Relaxed structures: amorphous Sn58Zn22Hf14In6 oxide

A learned potential made each cell by melting and quenching, and DFT then relaxed it at 0 K.

A cell of the glass, with its volume free (Hf5In2O63Sn21Zn8), relaxed in r2SCAN+rVV10:
99
Lattice="10.8398 0 0 0 10.8398 0 0 0 10.8398" pbc="T T T"
O 1.319 0.221 0.016
O 7.384 2.396 0.537
Sn 3.653 3.197 0.456
O 8.015 8.774 0.61
Zn 10.042 4.174 0.669
Sn 7.646 6.748 0.865
O 10.614 2.206 1.015
O 5.271 4.324 1.115
Zn 10.077 8.946 1.074
O 4.089 9.554 1.083
O 5.762 7.371 1.165
O 8.197 4.892 1.373
Sn 6.158 9.406 1.417
O 2.717 4.597 1.473
Zn 1.348 6.01 1.459
In 8.763 1.106 1.576
O 3.012 7.274 1.699
O 2.921 1.842 1.911
Sn 1.125 0.795 1.954
Sn 6.764 3.507 2.107
Zn 4.285 5.744 2.053
O 0.123 7.544 2.115
O 10.212 10.549 2.18
O 7.208 10.831 2.434
O 0.013 4.701 2.487
O 8.165 7.374 2.746
Zn 9.638 6.166 2.928
Sn 3.442 8.853 2.973
O 8.29 2.56 3.134
O 1.897 10.104 3.104
O 5.325 2.28 3.193
O 5.313 9.488 3.312
O 1.116 1.999 3.611
Zn 0.597 8.645 3.688
O 6.724 4.547 3.832
Hf 3.28 2.288 3.852
Hf 6.127 0.54 4.039
O 4.387 5.972 4.107
Sn 0.518 3.849 4.199
Zn 8.053 8.5 4.336
O 2.552 4.112 4.376
O 2.421 7.897 4.44
O 4.173 0.535 4.618
O 9.16 5.36 4.681
O 6.379 7.705 4.948
Sn 8.152 3.552 4.975
O 0.751 5.826 5.002
O 10.001 8.499 5.032
Sn 6.044 5.792 5.213
Sn 2.723 6 5.235
O 7.04 1.856 5.41
O 7.084 10.125 5.489
O 10.067 3.047 5.552
O 2.43 1.853 5.804
Hf 9.98 6.64 6.034
Sn 3.133 0.012 6.248
O 7.217 4.668 6.414
O 4.216 9.169 6.51
O 8.216 7.404 6.696
O 4.161 4.067 6.771
Hf 6.159 8.56 6.818
Zn 10.446 9.501 6.795
O 1.497 9.893 6.774
Sn 7.557 0.789 7.019
O 1.277 4.198 7.141
O 2.986 6.467 7.156
O 5.624 6.505 7.164
O 8.591 2.453 7.6
Sn 2.691 2.849 7.567
Sn 10.359 3.45 7.647
O 0.237 7.604 7.552
O 9.594 5.35 7.682
O 9.012 10.361 7.682
In 2.464 8.358 7.822
O 3.672 1.034 7.911
O 6.408 10.247 7.975
Sn 7.628 6.081 8.16
O 0.766 1.917 8.325
Sn 4.381 5.302 8.327
O 6.349 1.735 8.503
O 6.955 7.979 8.755
O 6.552 4.653 9.117
O 3.937 9.351 9.177
Sn 4.968 0.319 9.317
O 3.296 3.774 9.324
Sn 7.584 2.933 9.461
Sn 10.728 7.002 9.483
Hf 8.063 9.565 9.47
O 9.625 3.287 9.686
O 1.803 7.791 9.757
O 4.38 6.406 9.911
O 9.989 8.813 9.905
Sn 10.751 1.304 10.001
O 8.679 6.375 9.951
O 8.934 0.531 10.233
O 6.389 10.327 10.493
O 4.612 1.626 10.713
O 0.38 5.521 10.653
Sn 3.588 8.025 10.677

A cell of the glass, with its volume free (Hf5In2O63Sn21Zn8), relaxed in r2SCAN+rVV10:
99
Lattice="10.706 0 0 0 10.706 0 0 0 10.706" pbc="T T T"
O 9.102 4.555 0.105
O 8.942 7.119 0.22
Zn 2.473 8.184 0.227
Sn 4.703 10.463 0.315
O 0.528 8.725 0.409
O 4.726 4.364 0.501
Sn 8.649 2.69 0.672
Hf 0.383 4.43 0.828
Zn 4.791 6.283 0.999
Sn 3.435 3 1.08
O 6.063 8.96 1.141
O 8.651 9.449 1.172
O 0.011 0.585 1.435
O 3.214 9.579 1.537
Sn 9.85 7.843 1.871
O 5.448 0.537 2.103
O 2.587 7.176 2.106
O 8.044 1.512 2.178
O 1.994 4.2 2.21
O 2.628 1.506 2.282
Sn 7.248 10.358 2.292
O 9.842 3.447 2.365
O 10.632 6.035 2.436
Hf 1.445 10.483 2.459
O 5.108 6.809 2.827
O 4.486 3.042 3
O 0.18 8.958 3.219
Zn 9.68 1.521 3.253
O 8.476 7.634 3.348
Sn 3.822 8.382 3.253
O 7.29 5.005 3.504
Sn 1.745 6.025 3.49
Sn 4.203 1.096 3.577
O 0.675 0.931 3.952
Zn 2.598 3.387 4.032
Sn 9.208 4.484 3.989
Sn 6.708 7.024 4.017
O 3.045 10.163 4.008
Zn 5.795 3.929 4.129
O 5.638 8.948 4.119
O 7.987 10.377 4.162
O 3.271 5.137 4.499
O 2.492 7.629 4.629
O 0.517 4.761 4.691
O 8.923 2.62 4.799
In 9.525 8.876 4.933
O 5.647 1.19 4.973
O 2.976 1.836 5.203
O 8.894 5.45 5.732
O 5.962 6.166 5.661
Sn 6.501 10.1 5.659
Sn 1.369 0.669 5.792
O 7.619 8.292 5.774
O 4.92 3.66 5.871
O 0.163 7.526 5.951
O 10.166 10.541 6.044
Sn 4.159 5.503 6.325
Sn 9.195 1.594 6.472
Sn 0.027 5.554 6.577
Sn 2.059 7.963 6.591
Sn 4.524 1.845 6.739
O 0.438 2.134 6.799
O 2.09 5.772 6.92
O 2.159 9.927 6.854
O 7.593 0.489 7.016
O 3.971 7.495 7.008
O 4.976 10.442 6.977
In 7.49 6.645 7.145
O 2.805 1.784 7.881
O 8.745 2.551 8.145
O 9.467 6.374 8.082
O 0.386 4.346 8.197
O 7.188 4.89 8.169
Zn 4.881 8.807 8.157
O 5.61 2.448 8.268
O 4.202 4.929 8.321
O 6.643 8.078 8.423
O 1.451 7.63 8.552
Zn 2.579 10.671 8.688
Hf 1.073 2.501 8.828
Sn 7.134 1.364 8.905
Zn 8.98 4.44 8.861
Hf 2.397 5.672 9.101
O 0.761 0.488 9.207
O 9.185 9.102 9.219
Sn 5.848 4.485 9.535
Sn 10.364 7.486 9.477
O 3.664 9.422 9.601
O 6.32 10.437 9.789
O 8.614 1.001 10.243
O 2.164 3.833 10.188
O 3.495 6.72 10.287
Hf 7.253 8.195 10.314
O 6.905 2.903 10.37
O 0.756 6.034 10.412
O 6.34 6.373 10.494
Sn 10.089 10.437 10.455
O 3.816 1.473 10.553
O 0.001 2.672 10.579

A cell of the glass, with its volume free (Hf5In2O63Sn21Zn8), relaxed in r2SCAN+rVV10:
99
Lattice="10.7956 0 0 0 10.7956 0 0 0 10.7956" pbc="T T T"
O 0.87 1.309 0.038
Sn 4.389 1.423 0.017
O 7.572 7.91 0.039
O 0.495 4.154 0.246
O 9.346 2.173 0.25
O 3.102 2.982 0.359
O 8.095 4.999 0.552
O 0.019 6.666 0.707
O 0.451 9.589 0.695
O 3.004 0.068 0.855
O 7.912 10.637 1.043
Hf 9.921 0.427 1.089
O 4.945 5.12 1.208
Sn 9.865 4.987 1.475
O 7.09 2.746 1.597
Hf 1.556 2.738 1.691
O 4.608 7.876 1.692
O 5.032 1.084 1.944
Sn 3.462 6.27 1.886
Sn 0.26 8.139 2.037
Hf 4.41 9.813 1.957
In 7.336 8.074 2.108
Zn 6.392 4.414 2.28
Sn 6.936 0.911 2.525
O 0.661 0.986 2.485
O 2.445 4.573 2.468
O 10.665 3.586 2.704
O 1.984 7.399 2.658
O 9.266 8.725 2.713
O 6.265 9.716 2.852
O 8.975 0.846 2.961
O 9.952 6.115 3.138
O 6.797 6.277 3.053
O 2.539 2.223 3.455
O 3.456 10.024 3.704
O 0.717 9.361 3.803
O 5.182 3.69 3.853
Sn 1.797 0.35 4.02
O 3.947 6.151 4.115
O 8.331 3.719 4.161
Sn 3.206 3.987 4.245
O 6.927 1.398 4.497
Sn 10.308 4.658 4.482
Sn 9.054 1.748 4.741
Sn 5.865 6.692 4.727
In 1.976 7.199 4.75
Hf 9.717 9.004 4.803
O 7.867 8.132 5.006
O 1.52 5.11 5.099
Sn 6.567 3.297 5.239
O 10.738 7.357 5.39
O 10.553 2.902 5.524
O 9.991 0.125 5.558
Zn 4.032 9.679 5.629
O 2.422 0.455 5.907
O 5.429 8.19 5.929
O 6.22 5.184 5.985
O 2.972 3.241 6.106
O 2.759 8.346 6.158
O 9.54 5.195 6.314
O 8.04 2.486 6.497
O 5.441 2.676 6.92
Sn 7.183 8.666 6.864
O 9.586 8.806 7.005
Sn 3.616 1.598 7.074
Zn 1.98 4.606 7.131
O 7.823 10.561 7.07
O 4.861 10.781 7.095
Sn 9.978 6.879 7.295
Sn 9.539 3.508 7.402
Zn 6.635 1.201 7.526
Zn 5.333 4.693 7.626
O 7.878 6.933 7.681
Zn 1.942 8.541 7.811
Sn 9.785 10.665 7.806
O 1.176 6.698 7.979
O 10.125 1.781 8.172
O 0.874 10.154 8.31
O 0.527 4.146 8.384
O 3.528 4.516 8.361
O 6.312 8.9 8.645
Zn 4.545 9.649 8.813
O 8.225 4.08 8.863
O 3.249 1.094 9.032
O 9.758 6.326 9.241
O 5.849 5.565 9.309
O 7.159 1.153 9.412
O 2.918 8.915 9.455
Sn 7.722 6.216 9.621
Zn 0.137 2.643 9.719
O 9.28 10.207 9.716
Sn 0.887 5.787 9.809
O 5.478 2.953 10.071
Sn 7.307 9.953 10.057
Sn 1.783 10.448 10.088
Sn 4.213 4.571 10.233
Hf 7.586 2.858 10.402
O 5.321 10.321 10.642
O 2.724 5.976 10.697

A cell of the glass, with its volume free (Hf5In2O63Sn21Zn8), relaxed in r2SCAN+rVV10:
99
Lattice="10.6194 0 0 0 10.6194 0 0 0 10.6194" pbc="T T T"
In 2.489 0.043 0.001
Zn 1.963 7.451 0.007
O 7.871 3.338 0.144
O 6.199 6.417 0.253
Zn 6.196 2.376 0.587
O 2.677 4.177 0.581
O 4.342 9.803 0.807
Zn 7.927 7.409 0.855
O 9.09 0.409 1.099
O 1.405 9.094 1.077
O 1.114 1.202 1.262
Sn 9.397 4.409 1.286
Hf 4.359 5.165 1.251
O 3.519 7.089 1.442
O 3.663 1.593 1.507
O 6.417 0.99 1.857
O 5.759 3.878 1.917
O 6.664 8.646 1.949
Sn 2.09 2.786 2.06
Sn 0.1 10.321 2.099
O 8.447 5.983 2.316
O 9.308 8.796 2.322
O 0.468 4.092 2.434
Sn 4.713 0.18 2.502
Sn 7.801 10.312 2.497
O 0.678 6.848 2.61
O 8.521 3.379 2.817
In 2.369 8.162 2.888
O 3.143 4.422 2.977
O 5.595 6.136 3.076
Hf 6.935 4.546 3.376
O 4.163 9.057 3.487
Sn 9.577 7.292 3.637
O 1.402 9.895 3.603
O 9.295 0.396 3.789
O 1.246 2.002 3.824
Hf 1.486 5.303 3.789
Sn 5.843 7.976 3.848
Zn 9.828 2.379 3.934
O 6.377 10.3 4.043
O 4.043 1.093 4.283
O 7.831 7.906 4.542
O 6.328 2.996 4.711
O 10.11 5.661 4.659
O 2.226 6.991 4.704
Sn 2.168 0.566 4.894
O 7.275 5.398 5.314
O 10.276 8.397 5.275
Sn 5.776 1.133 5.391
O 1.39 4.296 5.493
Zn 9.182 10.08 5.567
O 9.353 2.993 5.692
O 5.564 7.796 5.876
Zn 3.046 3.619 6.126
O 4.457 4.963 6.102
O 2.278 9.639 6.243
Sn 1.268 7.749 6.319
O 2.307 1.834 6.414
Hf 10.215 4.63 6.371
O 7.456 0.853 6.459
Sn 6.271 4.097 6.453
Sn 7.366 7.214 6.47
O 5.143 10.418 6.779
O 5.005 2.5 6.945
O 10.25 0.444 7.002
O 3.095 7.419 7.241
Zn 8.77 2.05 7.274
O 8.856 6.18 7.346
O 8.061 9.049 7.347
O 0.765 6.008 7.444
Hf 3.76 9.278 7.702
O 7.581 3.609 7.914
Sn 4.089 5.87 7.879
O 6.177 5.863 7.938
Sn 1.202 1.389 7.995
O 0.288 3.281 7.995
O 0.382 8.406 8.09
O 3.021 4.171 8.183
Sn 6.659 10.509 8.172
O 3.137 0.424 8.499
Sn 9.667 9.781 8.659
Sn 4.211 2.346 8.823
Sn 10.02 6.766 8.912
O 5.588 8.864 8.863
O 8.367 0.684 9
O 0.456 0.314 9.524
O 5.718 1.197 9.46
O 2.294 2.266 9.592
Sn 1.437 4.143 9.58
Sn 7.032 4.794 9.558
O 3.033 8.716 9.569
O 3.902 6.262 9.814
O 5.214 3.832 9.936
O 9.076 8.286 9.931
O 0.816 6.01 10.143
O 8.771 5.682 10.192
Zn 9.281 1.812 10.422
O 10.49 3.34 10.608
Sn 4.811 8.027 10.596

A cell of the glass, with its volume free (Hf5In2O63Sn21Zn8), relaxed in r2SCAN+rVV10:
99
Lattice="10.8272 0 0 0 10.8272 0 0 0 10.8272" pbc="T T T"
O 6.566 4.854 0.153
Zn 9.671 0.861 0.424
Sn 0.187 4.757 0.37
O 7.947 7.549 0.516
Hf 7.514 9.541 0.809
O 3.313 10.269 0.753
O 0.819 8.85 0.867
Sn 8.081 3.664 0.952
Sn 5.247 5.977 1.157
O 3.862 7.458 1.205
O 4.858 1.927 1.347
Sn 1.722 7.173 1.35
O 10.2 3.138 1.381
Hf 3.31 3.446 1.401
O 1.793 4.911 1.727
O 7.754 0.422 1.876
O 5.747 9.856 1.967
O 10.67 6.501 2.087
O 10.398 0.498 2.257
O 4.618 4.517 2.415
Sn 8.665 7.004 2.354
O 6.448 6.878 2.543
O 8.652 8.959 2.503
Sn 3.975 9.16 2.542
O 8.47 5.038 2.571
O 2.217 2.329 2.665
O 7.347 2.781 2.696
Hf 6.004 0.972 2.778
Sn 0.212 2.162 3.029
O 2.314 8.041 3.163
O 3.938 0.14 3.42
Zn 0.657 5.353 3.456
In 8.877 10.672 3.659
O 10.571 3.827 4.017
Sn 8.458 3.768 4.198
O 5.054 2.152 4.35
Zn 4.743 4.084 4.366
O 4.74 8.391 4.351
O 6.82 0.126 4.517
Sn 2.997 1.555 4.512
Sn 6.148 6.841 4.524
O 9.172 1.842 4.643
O 8.274 7.25 4.627
O 1.032 1.195 4.7
O 6.646 4.684 4.825
O 4.376 5.916 4.757
O 1.469 6.037 4.987
Sn 3.021 7.338 5.06
O 2.9 3.494 5.173
O 9.813 10.235 5.468
O 2.182 9.03 5.776
Zn 0.339 9.054 5.893
Sn 5.8 0.991 5.962
O 8.9 4.503 6.047
O 3.801 0.69 6.239
Sn 10.422 1.252 6.206
Sn 1.964 4.676 6.507
O 6.498 6.812 6.514
O 6.686 2.566 6.728
Sn 8.561 7.435 6.654
Sn 7.065 4.632 6.909
O 3.014 6.459 7.04
O 0.416 2.91 7.092
O 1.145 0.434 7.41
O 10.307 8.231 7.409
O 4.498 8.899 7.434
Sn 2.858 10.058 7.382
O 0.557 5.582 7.586
O 7.827 9.004 7.604
O 6.309 0.267 7.772
O 9.191 0.982 7.847
Zn 4.77 6.774 7.797
O 5.358 4.852 7.898
O 2.839 3.491 7.998
In 9.876 4.329 8.127
O 8.441 6.067 8.083
Zn 9.404 9.883 8.415
O 7.951 3.702 8.542
Zn 1.133 7.132 8.505
Sn 6.108 9.19 8.535
Sn 7.464 1.784 8.648
Hf 1.511 2.051 8.818
O 1.911 8.866 8.81
O 3.117 0.395 9.071
Hf 4.381 3.799 9.212
O 5.895 7.363 9.36
O 5.535 2.18 9.451
O 0.424 3.523 9.636
Zn 7.646 6.298 9.87
O 0.593 0.804 10.214
O 8.832 10.121 10.242
O 5.977 10.237 10.247
O 3.008 2.498 10.407
O 1.16 6.352 10.388
Sn 1.682 10.014 10.441
Sn 4.49 0.78 10.554
O 8.179 2.025 10.568
O 9.148 5.044 10.633
O 3.911 4.94 10.759

A cell of the glass, with its volume free (Hf5In2O63Sn21Zn8), relaxed in r2SCAN+rVV10:
99
Lattice="10.7424 0 0 0 10.7424 0 0 0 10.7424" pbc="T T T"
O 5.496 5.254 0.096
O 5.8 0.358 0.255
In 9.24 6.7 0.266
O 7.412 7.93 0.427
O 0.329 3.702 0.459
O 4.525 7.572 0.565
Sn 7.37 9.908 0.578
O 3.039 3.252 0.82
Sn 7.007 4.093 0.815
O 0.766 9.518 0.856
Hf 4.081 1.375 0.982
Sn 3.658 5.78 1.375
O 3.561 10.035 1.401
O 1.779 1.188 1.496
O 5.647 2.823 1.613
Zn 9.259 1.61 1.809
O 8.587 10.531 1.895
Sn 1.341 3.127 2.129
O 8.355 3.218 2.089
O 10.003 6.144 2.094
O 7.429 5.524 2.23
O 2.621 7.415 2.38
Sn 1.186 10.182 2.687
O 2.014 4.954 2.802
O 4.431 1.113 2.915
Zn 3.912 8.845 2.893
O 4.609 5.291 3.07
Sn 0.893 6.697 3.054
O 10.631 0.825 3.336
O 5.658 8.309 3.339
O 10.504 3.491 3.401
Zn 6.183 6.427 3.43
Sn 6.049 2.242 3.497
Hf 8.797 4.723 3.572
O 0.319 8.574 3.701
O 2.156 2.401 3.922
Zn 8.891 0.139 3.954
O 6.947 0.545 4.033
O 2.664 10.04 4.041
O 8.367 9.011 4.235
O 7.404 3.378 4.45
In 3.288 4.196 4.473
O 10.589 6.193 4.723
Sn 6.493 9.434 4.734
Zn 3.67 0.95 4.819
O 7.652 6.157 4.796
Sn 0.353 2.388 5.032
O 4.827 2.753 4.996
O 9.224 1.43 5.449
Hf 9.682 8.066 5.403
Zn 2.218 8.995 5.572
O 4.968 10.187 5.74
O 9.427 4.032 5.759
O 1.399 4.025 5.873
O 3.445 7.549 6.12
O 4.184 4.901 6.202
O 6.395 8.061 6.342
O 0.84 0.987 6.385
Sn 7.964 2.76 6.358
O 0.561 8.652 6.418
O 3.437 1.778 6.708
Sn 10.727 5.18 6.734
Sn 7.213 6.218 6.798
O 8.899 9.449 6.805
O 9.257 6.638 6.884
Zn 9.817 0.383 7.182
O 6.419 1.694 7.153
O 6.757 4.298 7.187
Sn 4.662 8.789 7.202
Hf 4.765 3.141 7.27
O 2.885 9.791 7.326
Hf 3.234 6.036 7.526
O 1.25 6.431 7.628
Sn 2.2 0.822 7.872
O 9.001 2.106 8.035
O 4.949 6.692 8.217
O 3.252 4.175 8.413
Sn 0.793 8.315 8.381
Zn 8.406 8.692 8.467
O 0.058 4.355 8.651
O 7.469 6.978 8.693
O 0.518 10.344 8.683
Sn 6.592 1.249 9.156
O 1.34 2.083 9.222
O 4.867 2.224 9.195
O 2.554 7.939 9.18
O 5.212 9.104 9.153
O 7.794 10.363 9.4
O 9.97 7.962 9.546
Sn 9.524 3.163 9.724
O 2.924 0.26 9.888
Sn 1.881 3.964 9.863
Sn 5.927 7.031 9.952
O 7.556 2.615 10.221
O 8.528 4.887 10.366
Sn 3.55 9.12 10.396
Sn 0.85 0.467 10.51
O 2.353 5.734 10.644
O 9.86 1.389 10.722
